Relaxed crystal structures

OsAl2 (P6222), relaxed in r2SCAN:
{"group": "P6_222", "cell": {"a": 4.651, "c": 6.656}, "sites": [["Os", "3d", 0.5, 0, 0.5], ["Al", "6j", 0.1681, 0.3362, 0.5]]}

WFe4Al3 (Im-3m), relaxed in r2SCAN:
{"group": "Im-3m", "cell": {"a": 5.739}, "sites": [["W", "2a", 0, 0, 0], ["Al", "6b", 0, 0.5, 0.5], ["Fe", "8c", 0.25, 0.25, 0.25]]}

WRu4Al3 (Im-3m), relaxed in r2SCAN:
{"group": "Im-3m", "cell": {"a": 6.027}, "sites": [["W", "2a", 0, 0, 0], ["Al", "6b", 0, 0.5, 0.5], ["Ru", "8c", 0.25, 0.25, 0.25]]}

WFe4Al3 (I4/mmm), relaxed in r2SCAN:
{"group": "I4/mmm", "cell": {"a": 4.07, "c": 11.509}, "sites": [["W", "2a", 0, 0, 0], ["Al", "2b", 0, 0, 0.5], ["Al", "4e", 0, 0, 0.2511], ["Fe", "8g", 0, 0.5, 0.125]]}

WFe2Co3Al4 (R-3m), relaxed in r2SCAN:
{"group": "R-3m", "cell": {"a": 4.068, "c": 24.937}, "sites": [["W", "3a", 0, 0, 0], ["Co", "6c", 0, 0, 0.1003], ["Al", "6c", 0, 0, 0.1995], ["Fe", "6c", 0, 0, 0.3004], ["Al", "6c", 0, 0, 0.402], ["Co", "3b", 0, 0, 0.5]]}

WFe3Co2Al4 (R-3m), relaxed in r2SCAN:
{"group": "R-3m", "cell": {"a": 4.04, "c": 24.88}, "sites": [["W", "3a", 0, 0, 0], ["Co", "6c", 0, 0, 0.0995], ["Al", "6c", 0, 0, 0.1992], ["Fe", "6c", 0, 0, 0.3011], ["Al", "6c", 0, 0, 0.4025], ["Fe", "3b", 0, 0, 0.5]]}

WFe4CoAl4 (P4/m), relaxed in r2SCAN:
{"group": "P4/m", "cell": {"a": 6.378, "c": 2.888}, "sites": [["W", "1a", 0, 0, 0], ["Al", "4j", 0.4008, 0.2008, 0], ["Fe", "4k", 0.1001, 0.2984, 0.5], ["Co", "1d", 0.5, 0.5, 0.5]]}

WFe4CoAl4 (P4/nmm), relaxed in r2SCAN:
{"group": "P4/nmm", "origin": 2, "cell": {"a": 4.047, "c": 14.282}, "sites": [["W", "2c", 0.25, 0.25, 0.2003], ["Al", "2c", 0.25, 0.25, 0.9987], ["Al", "2c", 0.25, 0.25, 0.799], ["Al", "2c", 0.25, 0.25, 0.401], ["Al", "2c", 0.25, 0.25, 0.6005], ["Fe", "4f", 0.75, 0.25, 0.1005], ["Fe", "4f", 0.75, 0.25, 0.3011], ["Co", "2b", 0.75, 0.25, 0.5]]}

WFe3Co2Al4 (P4/nmm), relaxed in r2SCAN:
{"group": "P4/nmm", "origin": 2, "cell": {"a": 4.052, "c": 14.239}, "sites": [["Fe", "2a", 0.75, 0.25, 0], ["W", "2c", 0.25, 0.25, 0.1055], ["Al", "2c", 0.25, 0.25, 0.8968], ["Fe", "4f", 0.75, 0.25, 0.2016], ["Al", "2c", 0.25, 0.25, 0.3053], ["Al", "2c", 0.25, 0.25, 0.6965], ["Co", "4f", 0.75, 0.25, 0.402], ["Al", "2c", 0.25, 0.25, 0.5003]]}

WFe4NiAl4 (P4/nmm), relaxed in r2SCAN:
{"group": "P4/nmm", "origin": 2, "cell": {"a": 4.067, "c": 14.228}, "sites": [["W", "2c", 0.25, 0.25, 0.1994], ["Al", "2c", 0.25, 0.25, 0.9984], ["Al", "2c", 0.25, 0.25, 0.799], ["Al", "2c", 0.25, 0.25, 0.3993], ["Al", "2c", 0.25, 0.25, 0.6023], ["Fe", "4f", 0.75, 0.25, 0.1011], ["Fe", "4f", 0.75, 0.25, 0.3021], ["Ni", "2b", 0.75, 0.25, 0.5]]}

WFe4NiAl4 (P4/nmm), relaxed in PBEsol:
{"group": "P4/nmm", "origin": 2, "cell": {"a": 4.059, "c": 14.211}, "sites": [["W", "2c", 0.25, 0.25, 0.1995], ["Al", "2c", 0.25, 0.25, 0.9986], ["Al", "2c", 0.25, 0.25, 0.7991], ["Al", "2c", 0.25, 0.25, 0.3995], ["Al", "2c", 0.25, 0.25, 0.602], ["Fe", "4f", 0.75, 0.25, 0.1006], ["Fe", "4f", 0.75, 0.25, 0.3018], ["Ni", "2b", 0.75, 0.25, 0.5]]}

WFe4CoAl4 (P4/mmm), relaxed in r2SCAN:
{"group": "P4/mmm", "cell": {"a": 4.047, "c": 14.284}, "sites": [["Al", "1a", 0, 0, 0], ["Al", "1c", 0.5, 0.5, 0], ["W", "2g", 0, 0, 0.2006], ["Al", "2h", 0.5, 0.5, 0.2008], ["Al", "2g", 0, 0, 0.4009], ["Al", "2h", 0.5, 0.5, 0.3998], ["Fe", "4i", 0, 0.5, 0.1008], ["Fe", "4i", 0, 0.5, 0.3013], ["Co", "2e", 0, 0.5, 0.5]]}

WFe4NiAl4 (R-3m), relaxed in r2SCAN:
{"group": "R-3m", "cell": {"a": 4.075, "c": 24.844}, "sites": [["W", "3a", 0, 0, 0], ["Fe", "6c", 0, 0, 0.1004], ["Al", "6c", 0, 0, 0.201], ["Fe", "6c", 0, 0, 0.3006], ["Al", "6c", 0, 0, 0.4007], ["Ni", "3b", 0, 0, 0.5]]}

WFe4NiAl4 (Pmmn), relaxed in r2SCAN:
{"group": "Pmmn", "origin": 2, "cell": {"a": 4.075, "b": 4.072, "c": 14.329}, "sites": [["Fe", "2b", 0.25, 0.75, 0], ["W", "2a", 0.25, 0.25, 0.1045], ["Al", "2a", 0.25, 0.25, 0.8976], ["Fe", "2b", 0.25, 0.75, 0.2006], ["Fe", "2b", 0.25, 0.75, 0.7995], ["Al", "2a", 0.25, 0.25, 0.3035], ["Al", "2a", 0.25, 0.25, 0.698], ["Ni", "2b", 0.25, 0.75, 0.4013], ["Fe", "2b", 0.25, 0.75, 0.5985], ["Al", "2a", 0.25, 0.25, 0.5003]]}
